Relaxed structures: P6/mmm TaB2(0001) on Pm-3m HfIr3(111)

3 cells of TaB2(0001) on 1 of HfIr3(111), with [01-10] along [10-1]; the film is strained by +4.0% and +4.0% in the plane and −2.2% along its normal. The learned potential PET-MAD placed the film on the substrate, for up to three pairs of terminations. DFT then relaxed up to 6 Å on each side of the interface, with the rest of the substrate held and the rest of the film rigid, and the same atoms of each slab alone.

The interface (24 B, 6 Hf, 18 Ir and 12 Ta atoms), relaxed in r2SCAN+rVV10:
60
Lattice="5.5522 0 0 -2.7761 4.8083 0 0 0 38.4" pbc="T T F"
Ir 0.001 1.603 6.79
Hf 2.778 1.599 6.816
Ir -1.388 4.003 6.79
Ir 1.383 3.999 6.79
Ir 1.391 0.806 9.007
Ir 4.162 0.802 9.006
Hf -0.006 3.208 8.993
Ir 2.775 3.201 9.005
Hf 0 0 11.277
Ir 2.776 0 11.277
Ir -1.388 2.404 11.277
Ir 1.388 2.404 11.277
Hf 2.772 1.605 13.52
Ir -0.004 1.608 13.553
Ir -1.38 4.002 13.556
Ir 1.381 4.006 13.552
Ir 1.396 0.802 15.805
Ir 4.135 0.815 15.806
Hf 0.015 3.191 15.834
Ir 2.78 3.2 15.802
Hf 5.471 0.053 17.915
Ir 1.536 2.32 18.128
Ir -1.382 2.442 18.226
Ir -0.047 4.748 18.218
Ta 3.384 1.166 20.391
Ta 0.551 2.788 20.379
Ta -2.049 4.277 20.542
B -0.29 1.137 21.938
B 1.558 4.341 21.935
B 1.552 1.152 21.953
B -1.218 2.727 22.002
B 2.466 2.735 21.962
B -0.281 4.351 21.998
Ta 3.404 1.14 23.59
Ta 0.625 2.744 23.6
Ta -2.152 4.348 23.614
B -0.298 1.139 25.195
B 1.553 1.139 25.195
B -1.223 2.742 25.195
B 2.478 2.742 25.195
B -0.298 4.345 25.195
B 1.553 4.345 25.195
Ta 3.404 1.139 26.814
Ta 0.628 2.742 26.814
Ta -2.148 4.345 26.814
B -0.298 1.139 28.413
B 1.552 1.139 28.413
B -1.224 2.741 28.413
B 2.478 2.742 28.413
B -0.298 4.345 28.413
B 1.552 4.344 28.413
Ta 3.403 1.135 30.01
Ta 0.627 2.738 30.01
Ta -2.15 4.341 30.01
B -0.298 1.138 31.587
B 1.552 1.136 31.583
B -1.224 2.739 31.583
B 2.478 2.741 31.587
B -0.298 4.344 31.587
B 1.552 4.342 31.583

The strained slab of P6/mmm TaB2(0001) alone (24 B and 12 Ta atoms), relaxed in r2SCAN+rVV10:
36
Lattice="5.5522 0 0 -2.7761 4.8083 0 0 0 25.6" pbc="T T F"
Ta 3.385 1.147 7.295
Ta 0.609 2.75 7.296
Ta -2.167 4.353 7.295
B -0.316 1.147 8.732
B 1.535 1.147 8.732
B -1.242 2.751 8.732
B 2.46 2.751 8.732
B -0.316 4.353 8.732
B 1.535 4.353 8.732
Ta 3.385 1.148 10.377
Ta 0.609 2.751 10.377
Ta -2.167 4.353 10.377
B -0.316 1.148 11.982
B 1.535 1.148 11.982
B -1.241 2.75 11.982
B 2.46 2.75 11.982
B -0.316 4.353 11.982
B 1.535 4.353 11.982
Ta 3.385 1.148 13.601
Ta 0.609 2.75 13.601
Ta -2.167 4.353 13.601
B -0.316 1.147 15.2
B 1.534 1.147 15.2
B -1.242 2.75 15.2
B 2.46 2.75 15.2
B -0.316 4.353 15.2
B 1.534 4.352 15.2
Ta 3.384 1.143 16.797
Ta 0.608 2.746 16.797
Ta -2.168 4.349 16.797
B -0.317 1.146 18.374
B 1.533 1.144 18.37
B -1.243 2.747 18.37
B 2.459 2.749 18.374
B 1.533 4.35 18.37
B -0.317 4.352 18.374

The interface (24 B, 6 Hf, 18 Ir and 12 Ta atoms), relaxed in r2SCAN+rVV10:
60
Lattice="5.5522 0 0 -2.7761 4.8083 0 0 0 38.4" pbc="T T F"
Ir 0.001 1.603 6.974
Hf 2.778 1.599 6.999
Ir -1.388 4.003 6.974
Ir 1.383 3.999 6.973
Ir 1.391 0.806 9.19
Ir 4.162 0.802 9.19
Hf -0.006 3.208 9.177
Ir 2.775 3.201 9.189
Hf 0 0 11.461
Ir 2.776 0 11.461
Ir -1.388 2.404 11.461
Ir 1.388 2.404 11.461
Ir 0.002 1.602 13.724
Hf 2.779 1.602 13.736
Ir -1.382 4.005 13.729
Ir 1.39 4.007 13.724
Ir 1.387 0.795 16.005
Ir 4.18 0.794 16.006
Hf 0.006 3.204 16.001
Ir 2.782 3.212 16.005
Ir 2.785 0.018 18.252
Ir 1.414 2.392 18.253
Ir 4.155 2.39 18.252
Hf -2.765 4.805 18.338
B -0.917 1.631 20.243
B 0.943 1.625 20.242
B -1.819 3.182 20.242
B 1.843 3.185 20.242
B -0.886 4.798 20.242
B 0.908 4.793 20.242
Ta -2.763 4.805 21.807
Ta 2.79 1.598 21.904
Ta 0.01 3.204 21.918
B 1.859 0.001 23.445
B -0.909 1.597 23.445
B 0.932 1.591 23.444
B -1.844 3.204 23.444
B 1.868 3.212 23.444
B 0.942 4.803 23.445
Ta 2.787 1.6 25.04
Ta 0.011 3.203 25.04
Ta -2.765 4.806 25.04
B -0.914 1.6 26.659
B 0.937 1.6 26.659
B -1.839 3.203 26.659
B 1.862 3.203 26.659
B -0.914 4.806 26.659
B 0.937 4.806 26.659
Ta 2.787 1.598 28.252
Ta 0.011 3.201 28.252
Ta -2.765 4.804 28.252
B -0.915 1.598 29.92
B 0.934 1.599 29.921
B -1.842 3.202 29.921
B 1.861 3.201 29.92
B -0.915 4.804 29.92
B 0.934 4.805 29.921
Ta 2.786 1.598 31.414
Ta 0.009 3.201 31.414
Ta -2.767 4.803 31.414

The strained slab of P6/mmm TaB2(0001) alone (24 B and 12 Ta atoms), relaxed in r2SCAN+rVV10:
36
Lattice="5.5522 0 0 -2.7761 4.8083 0 0 0 25.6" pbc="T T F"
B 1.859 0.01 7.211
B 3.708 0.009 7.211
B -0.918 1.614 7.211
B 0.932 1.61 7.212
B -1.845 3.214 7.211
B 1.858 3.216 7.211
Ta 0.007 0.009 8.832
Ta 2.783 1.612 8.832
Ta 0.007 3.215 8.831
B 1.86 0.013 10.395
B 3.707 0.006 10.395
B -0.916 1.615 10.395
B 0.93 1.609 10.395
B -1.846 3.212 10.395
B 1.86 3.218 10.395
Ta 0.007 0.009 12
Ta 2.783 1.612 12
Ta 0.007 3.215 12
B 1.858 0.009 13.619
B 3.709 0.009 13.619
B -0.918 1.612 13.619
B 0.932 1.612 13.619
B -1.844 3.215 13.619
B 1.858 3.215 13.619
Ta 0.007 0.007 15.212
Ta 2.783 1.61 15.212
Ta 0.007 3.212 15.212
B 1.857 0.007 16.88
B 3.706 0.008 16.881
B -0.919 1.61 16.88
B 0.929 1.611 16.881
B -1.847 3.214 16.881
B 1.857 3.213 16.88
Ta 0.005 0.007 18.374
Ta 2.781 1.61 18.374
Ta 0.005 3.212 18.374
